Relaxed point defects in Na3LiO2 (P-1)

Each is one defect in a periodic cell, named by the atoms that it adds and removes. Nearby atoms may have rearranged, and its site needn't be the most stable one. Unless it was free, the lattice is the bulk crystal's, which may come from another functional.

One interstitial H atom (HLi10Na30O20, charge +1), loosely relaxed in r2SCAN:
61
Lattice="-7.5071 3.6795 4.7606 1.004 -8.5321 4.762 2.8595 1.247 9.5181" pbc="T T T"
Na -0.279 -0.513 1.295
O -1.226 0.189 3.248
Na -0.243 -1.982 3.469
Na -2.916 -1.308 3.808
Li -2.137 1.274 4.529
Li -0.763 -4.847 4.556
Li 1.134 -6.01 4.943
Li -0.298 0.051 4.97
O 0.849 -1.352 5.414
O -4.621 -1.197 5.373
Na -3.536 -3.299 5.668
Na -4.568 1.505 5.772
Na -0.754 -2.859 6.055
O -6.79 1.078 6.2
O 0.291 -4.988 6.267
O -1.313 1.137 6.258
Na -1.449 -6.716 6.808
Na -2.92 -0.627 6.831
Na 1.372 -6.666 7.537
Na -5.653 -0.58 7.492
Na -0.151 -0.567 7.455
O -1.908 -2.345 7.977
Na -0.832 -4.432 8.212
Na -2.33 1.738 8.237
Na -3.506 -3.989 8.347
Na 1.888 -3.89 8.503
Na -5.013 2.37 8.593
O -3.985 0.247 8.787
O -2.452 -5.947 8.902
O 1.465 0.249 8.852
Li -2.841 -1.225 9.273
Li 2.565 -1.209 9.26
Li -0.917 -2.416 9.68
O -5.13 -3.756 10.147
O 0.292 -3.795 10.142
O -1.23 2.296 10.194
H -4.652 -4.604 10.257
Na -0.206 0.222 10.423
Na 1.378 -5.825 10.501
Na -5.569 0.318 10.492
Na -1.35 -5.22 10.826
Na -2.869 0.815 10.763
O -1.862 -1.321 10.962
Na -3.426 -2.988 11.622
Na 1.908 -2.995 11.556
Na -5.04 3.11 11.554
Na -0.661 -2.966 12.211
Na -2.24 3.044 12.241
O -4.014 1.353 12.697
O -2.327 -4.654 12.833
O 3.071 -4.707 12.789
Na -2.854 -0.716 12.925
Na 1.387 -6.249 13.339
O -4.464 -2.205 13.645
O 0.956 -2.169 13.619
Li -3.257 -3.579 14.129
Li -3.202 1.15 14.397
Li -1.321 -4.758 14.522
Na -3.353 -1.543 15.564
O -2.246 -3.64 15.847
Na -3.482 -3.142 17.674

One interstitial H atom (HLi10Na30O20, charge -1), loosely relaxed in r2SCAN:
61
Lattice="-7.5071 3.6795 4.7606 1.004 -8.5321 4.762 2.8595 1.247 9.5181" pbc="T T T"
Na -0.293 -0.497 1.31
O -1.351 0.092 3.252
Na -0.316 -2.024 3.484
Li -0.706 -4.916 4.59
Li -2.286 1.164 4.56
Li -0.331 0.031 4.935
O 0.823 -1.383 5.413
Na -3.524 -3.398 5.722
Na -5.131 2.543 5.657
Na -0.809 -2.885 6.08
O -1.279 1.102 6.244
O 0.151 -5.019 6.301
O -6.786 1.056 6.261
Na -1.428 -6.694 6.843
Na -2.973 -0.587 6.809
Na 1.42 -6.672 7.448
Na -5.594 -0.583 7.428
Na -0.195 -0.589 7.47
O -1.922 -2.31 8.06
Na -2.289 1.723 8.218
Na -0.86 -4.417 8.263
Na 1.98 -3.981 8.381
Na -3.54 -3.917 8.576
Na -5.028 2.341 8.565
O -3.953 0.329 8.707
O 1.466 0.193 8.83
O -2.452 -5.954 8.886
Li 2.615 -1.246 9.311
Li -2.952 -1.199 9.442
Li -0.835 -2.353 9.726
Li -6.163 -2.368 9.82
O 0.337 -3.826 10.125
O -5.158 -3.973 10.19
O -1.197 2.311 10.174
Na -5.646 0.229 10.318
Na 1.336 -5.872 10.484
Na -0.122 0.322 10.453
Na -1.331 -5.303 10.803
Na -2.909 0.761 10.8
H -4.392 -1.228 11.043
O -1.568 -1.242 11.088
Na 1.962 -3.052 11.55
Na -3.538 -3.078 11.584
Na -5.032 3.082 11.568
Na -0.653 -3.044 12.207
Na -2.214 3.032 12.219
O -2.313 -4.683 12.813
O 3.141 -4.709 12.818
O -3.893 1.432 12.795
Na -2.97 -0.818 12.882
Na -0.19 -0.266 13.197
Na 1.483 -6.251 13.366
O 0.955 -2.286 13.638
O -4.515 -2.354 13.768
Li -3.254 -3.645 14.145
Li -2.967 1.222 14.448
Li -1.324 -4.801 14.499
O -1.756 -0.146 14.888
Na -3.355 -1.627 15.592
O -2.26 -3.736 15.829
Na -3.4 -3.182 17.756

One interstitial H atom (HLi10Na30O20, atomic moments summing to 0.4 μB), loosely relaxed in r2SCAN:
61
Lattice="-7.5071 3.6795 4.7606 1.004 -8.5321 4.762 2.8595 1.247 9.5181" pbc="T T T"
Na -0.322 -0.485 1.331
O -1.247 0.172 3.304
Na -0.247 -1.97 3.505
Na -2.931 -1.356 3.798
Li -0.9 -4.917 4.515
Li -2.183 1.239 4.609
Li 0.932 -6.052 4.884
Li -0.252 0.064 5.009
O 0.873 -1.404 5.439
O -4.576 -1.34 5.404
Na -4.998 2.615 5.776
Na -0.781 -2.894 6.025
O 0.152 -5.044 6.216
O -6.706 1.143 6.281
O -1.185 1.16 6.316
Na -1.449 -6.725 6.834
Na -2.935 -0.589 6.825
Na -5.555 -0.575 7.466
Na -0.126 -0.648 7.473
Na 1.341 -6.625 7.558
O -1.819 -2.316 7.987
Na -0.769 -4.426 8.232
Na -2.337 1.715 8.219
Na -3.417 -3.988 8.304
Na 2.011 -3.807 8.598
Na -5.006 2.279 8.596
O -3.945 0.254 8.83
O -2.414 -5.934 8.905
O 1.49 0.171 8.882
Li -2.863 -1.26 9.296
Li -0.892 -2.405 9.701
H -4.76 -3.039 9.9
O 0.344 -3.773 10.149
O -5.214 -3.888 10.198
O -1.214 2.277 10.182
Na -5.622 0.171 10.41
Na -0.198 0.202 10.425
Na 1.455 -5.775 10.565
Na -1.252 -5.261 10.822
Na -2.858 0.789 10.79
O -1.809 -1.318 11.021
Na 1.955 -2.949 11.559
Na -5.004 3.011 11.588
Na -3.398 -2.981 11.682
Na -0.635 -2.982 12.196
Na -2.193 3.031 12.236
O 2.944 -4.781 12.714
O -2.344 -4.695 12.796
O -3.854 1.4 12.803
Na -2.839 -0.703 12.985
Na 1.35 -6.37 13.273
O 0.947 -2.175 13.587
O -4.461 -2.209 13.652
Li -3.29 -3.627 14.123
Li -4.812 2.474 14.089
Li -1.351 -4.814 14.506
Li -2.887 1.306 14.495
Na -0.693 -2.129 15.142
Na -3.334 -1.57 15.582
O -2.273 -3.712 15.818
Na -3.479 -3.207 17.665
